Relaxed point defects in Ni7Sr14O27 (Immm)

Each is one defect in a periodic cell, named by the atoms that it adds and removes. Nearby atoms may have rearranged, and its site needn't be the most stable one. Unless it was free, the lattice is the bulk crystal's, which may come from another functional.

One O vacancy (Ni21O80Sr42, net moment 9.1 μB), relaxed in r2SCAN:
143
Lattice="-11.2636 0 0 0 0 -12.3874 16.8954 -13.344 18.581" pbc="T T T"
O -7.5 0 -10.509
O -3.755 0 -10.504
O -0.009 0 -10.509
O -5.647 -1.911 -8.116
O -1.862 -1.911 -8.116
O 1.877 -1.846 -8.079
Sr -7.423 0 -8.018
Sr -0.087 0 -8.018
Sr -3.755 0 -7.942
O 1.877 -3.85 -6.194
O -5.743 -3.823 -6.194
O -1.766 -3.823 -6.194
O -3.755 -2.001 -6.194
Ni 1.877 -2.013 -6.194
Ni -5.651 -1.901 -6.194
Ni -1.858 -1.901 -6.194
O -7.568 -1.699 -6.194
O 0.059 -1.699 -6.194
O -5.533 0 -6.194
O -1.976 0 -6.194
Sr -3.755 -3.831 -4.456
Sr 0.001 -3.849 -4.435
Sr 3.754 -3.849 -4.435
Sr -7.423 0 -4.369
Sr -3.755 0 -4.445
Sr -0.087 0 -4.369
O -1.871 -5.715 -4.273
O 1.877 -5.731 -4.269
O 5.625 -5.715 -4.273
O -5.647 -1.911 -4.271
O -1.862 -1.911 -4.271
O 1.877 -1.846 -4.308
O -3.755 -3.788 -1.929
O 0.008 -3.793 -1.928
O 3.747 -3.793 -1.928
O -7.5 0 -1.878
O -3.755 0 -1.884
O -0.009 0 -1.878
Sr -1.873 -5.702 -1.756
Sr 1.877 -5.731 -1.756
Sr 5.627 -5.702 -1.756
Sr -5.625 -1.974 -1.825
Sr -1.884 -1.974 -1.825
Sr 1.877 -1.962 -1.833
O 1.877 -7.653 0
Ni -0.007 -7.639 0
Ni 3.762 -7.639 0
Ni 7.509 -7.604 0
O 5.635 -7.533 0
O 9.383 -7.533 0
O 0.037 -5.66 0
O 3.718 -5.66 0
O -3.755 -5.64 0
Ni -3.755 -3.803 0
Ni 0.008 -3.811 0
Ni 3.746 -3.811 0
O -5.636 -3.687 0
O -1.873 -3.687 0
O 1.877 -3.645 0
O -7.505 -1.782 0
O -3.755 -1.78 0
O -0.004 -1.782 0
Ni -7.502 0 0
Ni -3.755 0 0
Ni -0.008 0 0
Sr 1.877 -9.513 1.738
Sr 5.632 -9.495 1.759
Sr 9.386 -9.495 1.759
Sr -1.873 -5.702 1.756
Sr 1.877 -5.731 1.756
Sr 5.627 -5.702 1.756
Sr -5.625 -1.974 1.825
Sr -1.884 -1.974 1.825
Sr 1.877 -1.962 1.833
O -0.007 -7.629 1.921
O 3.761 -7.629 1.921
O 7.509 -7.613 1.924
O -3.755 -3.788 1.929
O 0.008 -3.793 1.928
O 3.747 -3.793 1.928
O 1.877 -9.556 4.265
O 5.64 -9.551 4.265
O 9.378 -9.551 4.265
O -1.871 -5.715 4.273
O 1.877 -5.731 4.269
O 5.625 -5.715 4.273
Sr 3.747 -11.37 4.369
Sr 7.509 -11.382 4.361
Sr 11.271 -11.37 4.369
Sr -0.004 -7.642 4.438
Sr 3.759 -7.642 4.438
Sr 7.509 -7.613 4.438
Sr 0.001 -3.849 4.435
Sr 3.754 -3.849 4.435
Sr -3.755 -3.831 4.456
O 5.628 -11.562 6.194
O 9.39 -11.562 6.194
O 13.141 -11.564 6.194
O 3.758 -9.657 6.194
O 7.509 -9.699 6.194
O 11.26 -9.657 6.194
Ni 1.877 -9.541 6.194
Ni 5.64 -9.533 6.194
Ni 9.378 -9.533 6.194
O 1.877 -7.704 6.194
O 5.668 -7.684 6.194
O 9.35 -7.684 6.194
O 0.003 -5.811 6.194
O 3.752 -5.811 6.194
O -3.755 -5.691 6.194
Ni -1.87 -5.705 6.194
Ni 1.877 -5.74 6.194
Ni 5.624 -5.705 6.194
Sr -0.004 -7.642 7.95
Sr 3.759 -7.642 7.95
Sr 7.509 -7.613 7.949
Sr 3.747 -11.37 8.018
Sr 7.509 -11.382 8.026
Sr 11.271 -11.37 8.018
O 1.877 -9.556 8.122
O 5.64 -9.551 8.122
O 9.378 -9.551 8.122
O 7.509 -11.498 10.502
O 3.77 -11.433 10.465
O 11.248 -11.433 10.465
O -0.007 -7.629 10.467
O 3.761 -7.629 10.467
O 7.509 -7.613 10.463
Sr 1.877 -9.513 10.649
Sr 5.632 -9.495 10.628
Sr 9.386 -9.495 10.628
O 5.691 -11.645 12.387
O 9.327 -11.645 12.387
Ni 3.774 -11.443 12.387
Ni 11.245 -11.443 12.387
Ni 7.509 -11.331 12.387
O 13.141 -11.343 12.387
O 3.866 -9.521 12.387
O 7.509 -9.494 12.387
O 11.152 -9.521 12.387
O 7.509 -11.498 14.273
O 3.77 -11.433 14.31
O 11.248 -11.433 14.31
